Relaxed structures: R-3m NaErS2(0001) on R-3m RbErO2(0001)

6 cells of NaErS2(0001) on 8 of RbErO2(0001), with [1-100] along [1-210]; the film is strained by +1.0% and +1.0% in the plane and −0.8% along its normal. The learned potential PET-MAD placed the film on the substrate, for up to three pairs of terminations. DFT then relaxed up to 6 Å on each side of the interface, with the rest of the substrate held and the rest of the film rigid, and the same atoms of each slab alone.

The interface (42 Er, 18 Na, 48 O, 24 Rb and 36 S atoms), relaxed in r2SCAN+rVV10:
168
Lattice="-6.8495 0 0 0 -11.8637 0 0 0 53.76" pbc="T T F"
Rb -5.265 -8.973 7.406
Rb -0.128 -6.007 7.406
Rb -1.84 -3.042 7.406
Rb -3.553 -0.076 7.406
O -3.491 -9.922 9.251
O -5.203 -6.956 9.251
O -0.066 -3.99 9.251
O -1.778 -1.024 9.251
O -6.809 -9.859 9.357
O -1.671 -6.893 9.357
O -3.384 -3.927 9.357
O -5.096 -0.961 9.357
Er -1.707 -10.869 10.355
Er -3.419 -7.903 10.355
Er -5.132 -4.937 10.355
Er -6.844 -1.972 10.355
Er -5.152 -10.881 10.503
Er -0.014 -7.915 10.503
Er -1.727 -4.949 10.503
Er -3.439 -1.983 10.503
O -3.403 -11.847 11.638
O -5.116 -8.881 11.638
O -1.751 -8.917 11.586
O -3.463 -5.951 11.586
O -6.828 -5.916 11.638
O -5.175 -2.985 11.586
O -1.691 -2.95 11.638
O -0.038 -0.019 11.586
Rb -3.425 -9.886 13.689
Rb 0 -9.886 13.689
Rb -5.137 -6.92 13.689
Rb -1.712 -6.92 13.689
Rb -3.425 -3.955 13.689
Rb 0 -3.955 13.689
Rb -5.137 -0.989 13.689
Rb -1.712 -0.989 13.689
O -5.137 -10.875 15.792
O -1.712 -10.875 15.792
O -3.425 -7.909 15.792
O 0 -7.909 15.792
O -5.137 -4.943 15.792
O -1.712 -4.943 15.792
O -3.425 -1.977 15.792
O 0 -1.977 15.792
Er -5.137 -8.898 16.922
Er -1.712 -8.898 16.922
Er -3.425 -5.932 16.922
Er 0 -5.932 16.922
Er -5.137 -2.966 16.922
Er -1.712 -2.966 16.922
Er -3.425 0 16.922
Er 0 0 16.922
O -3.425 -9.886 18.052
O 0 -9.886 18.052
O -5.137 -6.92 18.052
O -1.712 -6.92 18.052
O -3.425 -3.955 18.052
O 0 -3.955 18.052
O -5.137 -0.989 18.052
O -1.712 -0.989 18.052
Rb -5.137 -10.875 20.156
Rb -1.712 -10.875 20.156
Rb -3.425 -7.909 20.156
Rb 0 -7.909 20.156
Rb -5.137 -4.943 20.156
Rb -1.712 -4.943 20.156
Rb -3.425 -1.977 20.156
Rb 0 -1.977 20.156
O -1.723 -8.922 22.232
O -3.445 -5.938 22.222
O -3.426 -11.861 22.3
O -5.136 -8.906 22.259
O -6.837 -5.918 22.252
O -5.17 -2.941 22.266
O -1.695 -2.932 22.271
O -0.015 -0.008 22.285
Er 0 -9.874 23.345
Er -3.436 -9.895 23.388
Er -5.13 -6.894 23.384
Er -1.727 -6.893 23.355
Er -3.432 -3.937 23.362
Er -0.005 -3.939 23.447
Er -5.142 -1.004 23.432
Er -1.726 -1.006 23.438
O -1.718 -4.946 24.444
O -3.374 -7.935 24.481
O -0.047 -7.921 24.506
O -5.157 -4.959 24.47
O -3.433 -2.004 24.459
O -5.181 -10.862 24.559
O -1.691 -10.819 24.603
O -0.009 -1.897 24.666
Na -1.736 -8.832 25.937
Na -0.027 -11.65 25.999
Rb -5.024 -8.591 26.496
Rb -0.094 -5.941 26.505
Rb -3.46 -4.333 26.585
Rb -3.481 -0.308 26.583
Na -0.039 -2.525 26.972
S -1.171 -8.311 28.727
S -4.663 -2.383 28.848
S -1.126 -0.434 28.751
S -4.626 -10.338 28.94
S -4.637 -6.33 28.873
S -1.183 -4.293 28.886
Er -2.311 -10.283 30.255
Er -5.765 -8.318 30.332
Er -2.34 -6.348 30.276
Er -2.345 -2.358 30.326
Er -5.755 -4.36 30.364
Er -5.76 -0.412 30.352
S -0.075 -10.289 31.801
S -3.453 -8.317 31.77
S -0.073 -6.349 31.801
S -3.462 -4.358 31.796
S -0.069 -2.377 31.83
S -3.451 -0.391 31.795
Na -4.619 -10.289 33.577
Na -1.194 -8.312 33.577
Na -4.619 -6.335 33.577
Na -1.194 -4.358 33.577
Na -4.619 -2.38 33.577
Na -1.194 -0.403 33.577
S -2.335 -10.291 35.344
S -5.76 -8.314 35.344
S -2.335 -6.336 35.344
S -5.76 -4.359 35.344
S -2.335 -2.382 35.344
S -5.76 -0.405 35.344
Er -0.052 -10.29 36.823
Er -3.477 -8.312 36.823
Er -0.052 -6.335 36.823
Er -3.477 -4.358 36.823
Er -0.052 -2.38 36.823
Er -3.477 -0.403 36.823
S -4.619 -10.289 38.303
S -1.194 -8.312 38.303
S -4.619 -6.335 38.303
S -1.194 -4.358 38.303
S -4.619 -2.38 38.303
S -1.194 -0.403 38.303
Na -2.336 -10.289 40.07
Na -5.76 -8.312 40.07
Na -2.336 -6.335 40.07
Na -5.76 -4.358 40.07
Na -2.336 -2.38 40.07
Na -5.76 -0.403 40.07
S -0.028 -10.29 41.847
S -3.503 -8.314 41.844
S -0.028 -6.336 41.847
S -3.503 -4.359 41.844
S -0.028 -2.381 41.847
S -3.503 -0.405 41.844
Er -1.218 -8.314 43.324
Er -1.218 -4.359 43.324
Er -1.218 -0.405 43.324
Er -4.597 -10.292 43.389
Er -4.597 -6.338 43.389
Er -4.597 -2.383 43.389
S -2.326 -10.289 44.845
S -2.326 -6.334 44.845
S -2.326 -2.38 44.845
S -5.778 -8.312 44.903
S -5.778 -4.358 44.903
S -5.778 -0.403 44.903
Na -0.086 -10.29 46.253
Na -0.086 -6.335 46.253
Na -0.086 -2.381 46.253

The strained slab of R-3m NaErS2(0001) alone (18 Er, 18 Na and 36 S atoms), relaxed in r2SCAN+rVV10:
72
Lattice="-6.8495 0 0 0 -11.8637 0 0 0 32" pbc="T T F"
Na -3.487 -8.179 6.646
Na -0.054 -2.483 6.615
Na -0.053 -10.281 6.664
S -4.616 -10.248 7.99
S -1.205 -8.309 8.006
S -1.215 -4.359 8.046
S -4.647 -2.362 8.033
S -1.191 -0.404 7.981
S -4.641 -6.317 8.062
Er -2.346 -10.292 9.523
Er -5.766 -8.259 9.537
Er -2.357 -6.282 9.499
Er -5.78 -4.348 9.489
Er -2.376 -2.399 9.467
Er -5.753 -0.422 9.516
S -0.066 -10.28 10.972
S -3.479 -8.312 10.985
S -0.079 -6.325 11.004
S -3.494 -4.339 10.999
S -0.083 -2.355 10.984
S -3.482 -0.389 10.976
Na -4.634 -10.276 12.768
Na -1.21 -8.299 12.768
Na -4.634 -6.321 12.768
Na -1.21 -4.344 12.768
Na -4.634 -2.367 12.768
Na -1.21 -0.389 12.768
S -2.351 -10.277 14.535
S -5.776 -8.3 14.535
S -2.351 -6.323 14.535
S -5.776 -4.346 14.535
S -2.351 -2.368 14.535
S -5.776 -0.391 14.535
Er -0.067 -10.276 16.014
Er -3.492 -8.299 16.014
Er -0.067 -6.321 16.014
Er -3.492 -4.344 16.014
Er -0.067 -2.367 16.014
Er -3.492 -0.39 16.014
S -4.635 -10.276 17.494
S -1.21 -8.299 17.494
S -4.635 -6.321 17.494
S -1.21 -4.344 17.494
S -4.635 -2.367 17.494
S -1.21 -0.389 17.494
Na -2.351 -10.276 19.261
Na -5.776 -8.299 19.261
Na -2.351 -6.321 19.261
Na -5.776 -4.344 19.261
Na -2.351 -2.367 19.261
Na -5.776 -0.389 19.261
S -0.043 -10.277 21.037
S -3.518 -8.3 21.035
S -0.043 -6.322 21.037
S -3.518 -4.345 21.035
S -0.043 -2.368 21.037
S -3.518 -0.391 21.035
Er -1.234 -8.3 22.515
Er -1.234 -4.346 22.515
Er -1.234 -0.391 22.515
Er -4.613 -10.279 22.58
Er -4.613 -6.324 22.58
Er -4.613 -2.37 22.58
S -2.342 -10.275 24.036
S -2.342 -6.32 24.036
S -2.342 -2.366 24.036
S -5.794 -8.299 24.093
S -5.794 -4.344 24.093
S -5.794 -0.39 24.093
Na -0.102 -10.276 25.444
Na -0.102 -6.322 25.444
Na -0.102 -2.367 25.444
